Relaxed surfaces of MnGa4 (Im-3m)

Miller indices refer to the conventional cell with roughly a = 5.5 Å. A slab's termination, or an adsorbate's site, needn't be the most stable one. Unless it was free, the lattice is the bulk crystal's, which may come from another functional.

A (110) slab (24 Ga and 6 Mn atoms, net moment 0.1 μB), relaxed in RPBE:
30
Lattice="5.6646 0 0 0 8.0109 0 0 0 26.2964" pbc="T T F"
Ga 1.256 4.005 7.241
Ga 4.409 4.005 7.241
Ga 1.434 1.888 9.014
Ga 4.231 1.888 9.014
Ga 1.434 6.123 9.014
Ga 4.231 6.123 9.014
Mn 2.832 4.005 9.05
Mn 0 0 9.324
Ga 1.407 4.005 11.073
Ga 4.257 4.005 11.073
Ga 1.424 0 11.181
Ga 4.241 0 11.181
Mn 2.832 0 13.148
Ga 1.424 2.02 13.148
Ga 4.241 2.02 13.148
Mn 0 4.005 13.148
Ga 1.424 5.991 13.148
Ga 4.241 5.991 13.148
Ga 1.424 0 15.115
Ga 4.241 0 15.115
Ga 1.407 4.005 15.224
Ga 4.257 4.005 15.224
Mn 0 0 16.973
Mn 2.832 4.005 17.246
Ga 1.434 1.888 17.283
Ga 4.231 1.888 17.283
Ga 1.434 6.123 17.283
Ga 4.231 6.123 17.283
Ga 1.256 4.005 19.055
Ga 4.409 4.005 19.055

A (110) slab with CO2H added as an adsorbate (1 C, 48 Ga, 1 H, 12 Mn and 2 O atoms, net moment 0.8 μB), relaxed in RPBE with the first 36 atoms held:
64
Lattice="5.6646 8.0109 0 -5.6646 8.0109 0 0 0 26.2964" pbc="T T F"
Ga -1.256 4.005 5.991
Ga 1.256 4.005 5.991
Ga -1.256 12.016 5.991
Ga 1.256 12.016 5.991
Mn -2.832 4.005 7.8
Mn 2.832 4.005 7.8
Ga -4.231 6.123 7.764
Ga -1.434 6.123 7.764
Ga 1.434 6.123 7.764
Ga 4.231 6.123 7.764
Ga -4.231 9.899 7.764
Ga -1.434 9.899 7.764
Ga 1.434 9.899 7.764
Ga 4.231 9.899 7.764
Mn 0 0 8.074
Mn 0 8.011 8.074
Ga -1.407 4.005 9.823
Ga 1.407 4.005 9.823
Ga -1.407 12.016 9.823
Ga 1.407 12.016 9.823
Ga -4.241 8.011 9.931
Ga -1.424 8.011 9.931
Ga 1.424 8.011 9.931
Ga 4.241 8.011 9.931
Ga -1.424 2.02 11.898
Ga 1.424 2.02 11.898
Mn 0 4.005 11.898
Ga -1.424 5.991 11.898
Ga 1.424 5.991 11.898
Mn -2.832 8.011 11.898
Mn 2.832 8.011 11.898
Ga -1.424 10.031 11.898
Ga 1.424 10.031 11.898
Mn 0 12.016 11.898
Ga -1.424 14.002 11.898
Ga 1.424 14.002 11.898
Ga -4.255 8.015 13.857
Ga -1.433 8.027 13.88
Ga 1.409 8.007 13.857
Ga 4.231 7.995 13.88
Ga -1.405 4.005 13.959
Ga 1.409 4.005 13.98
Ga -1.4 12.016 13.989
Ga 1.404 12.016 13.958
Mn -5.661 8.007 15.731
Mn 0.004 8.015 15.731
Mn 2.83 12.016 15.943
Mn 2.828 4.005 15.967
Ga -4.183 6.144 15.995
Ga -1.441 6.126 16.006
Ga 1.441 6.106 16.02
Ga -4.224 9.915 16.02
Ga 1.481 9.878 15.995
Ga 4.224 9.895 16.006
Ga 4.27 6.071 16.094
Ga -1.395 9.951 16.094
Ga 1.111 12.016 17.623
Ga -1.229 4.005 17.701
Ga 1.272 4.005 17.841
Ga -1.356 12.016 17.96
C -2.312 12.016 19.821
O 2.094 4.005 19.859
O -1.645 12.016 20.989
H -2.313 12.016 21.713

A (110) slab with CO2H added as an adsorbate (1 C, 48 Ga, 1 H, 12 Mn and 2 O atoms, net moment 0.7 μB), relaxed in RPBE with the first 36 atoms held:
64
Lattice="5.6646 8.0109 0 -5.6646 8.0109 0 0 0 26.2964" pbc="T T F"
Ga -1.256 4.005 5.991
Ga 1.256 4.005 5.991
Ga -1.256 12.016 5.991
Ga 1.256 12.016 5.991
Mn -2.832 4.005 7.8
Mn 2.832 4.005 7.8
Ga -4.231 6.123 7.764
Ga -1.434 6.123 7.764
Ga 1.434 6.123 7.764
Ga 4.231 6.123 7.764
Ga -4.231 9.899 7.764
Ga -1.434 9.899 7.764
Ga 1.434 9.899 7.764
Ga 4.231 9.899 7.764
Mn 0 0 8.074
Mn 0 8.011 8.074
Ga -1.407 4.005 9.823
Ga 1.407 4.005 9.823
Ga -1.407 12.016 9.823
Ga 1.407 12.016 9.823
Ga -4.241 8.011 9.931
Ga -1.424 8.011 9.931
Ga 1.424 8.011 9.931
Ga 4.241 8.011 9.931
Ga -1.424 2.02 11.898
Ga 1.424 2.02 11.898
Mn 0 4.005 11.898
Ga -1.424 5.991 11.898
Ga 1.424 5.991 11.898
Mn -2.832 8.011 11.898
Mn 2.832 8.011 11.898
Ga -1.424 10.031 11.898
Ga 1.424 10.031 11.898
Mn 0 12.016 11.898
Ga -1.424 14.002 11.898
Ga 1.424 14.002 11.898
Ga -4.244 8.02 13.864
Ga -1.42 8.02 13.864
Ga 1.42 8.002 13.864
Ga 4.244 8.002 13.864
Ga -1.402 4.006 13.958
Ga 1.406 4.005 13.995
Ga -1.405 12.016 13.995
Ga 1.403 12.016 13.958
Mn 0 0.001 15.726
Mn 0 8.012 15.726
Mn -2.832 4.005 15.939
Mn 2.833 4.006 16.005
Ga -4.205 6.137 15.998
Ga -1.459 6.136 15.997
Ga 1.46 9.885 15.997
Ga 4.206 9.886 15.997
Ga 1.422 6.102 16.054
Ga 4.243 6.102 16.053
Ga -4.242 9.921 16.056
Ga -1.42 9.923 16.056
Ga -1.171 4.005 17.657
Ga 1.169 12.015 17.655
Ga 1.325 4.011 17.919
Ga -1.325 12.024 17.92
O 1.687 4.043 19.957
O -1.686 12.06 19.957
C 2.833 4.06 20.509
H 2.832 4.089 21.617
